Relaxed surfaces of AcWN3 (P4mm)

Miller indices refer to the conventional cell with roughly a = 3.9 Å, c = 4.5 Å. A slab's termination, or an adsorbate's site, needn't be the most stable one. Unless it was free, the lattice is the bulk crystal's, which may come from another functional.

A (102) slab (6 Ac, 18 N and 6 W atoms), relaxed in r2SCAN with the first 12 atoms held:
30
Lattice="3.9945 0 0 0 9.0522 0 0 0 27.0545" pbc="T T F"
N 1.997 5.623 11.641
N 0 1.105 11.657
W 1.997 1.245 11.918
N 1.997 8.395 12.596
Ac 0 4.008 12.858
N 1.997 2.098 13.52
N 0 6.632 13.535
W 1.997 6.772 13.797
N 1.997 4.87 14.474
Ac 0 0.483 14.736
N 0 3.107 15.413
N 1.997 7.625 15.398
N 0 8.581 7.699
W 1.997 8.207 8.184
N 1.997 6.599 8.941
Ac 0 1.952 9.255
N 1.997 0.269 9.621
N 0 4.66 9.668
W 1.997 4.811 10.055
N 1.997 2.899 10.595
Ac 0 7.547 11.069
W 1.997 3.21 15.764
N 1.997 1.371 16.248
Ac 0 5.999 16.846
N 0 8.775 17.21
N 1.997 3.959 17.409
W 1.997 8.639 17.645
N 1.997 6.895 18.138
Ac 0 2.084 18.348
N 1.997 0.758 19.046
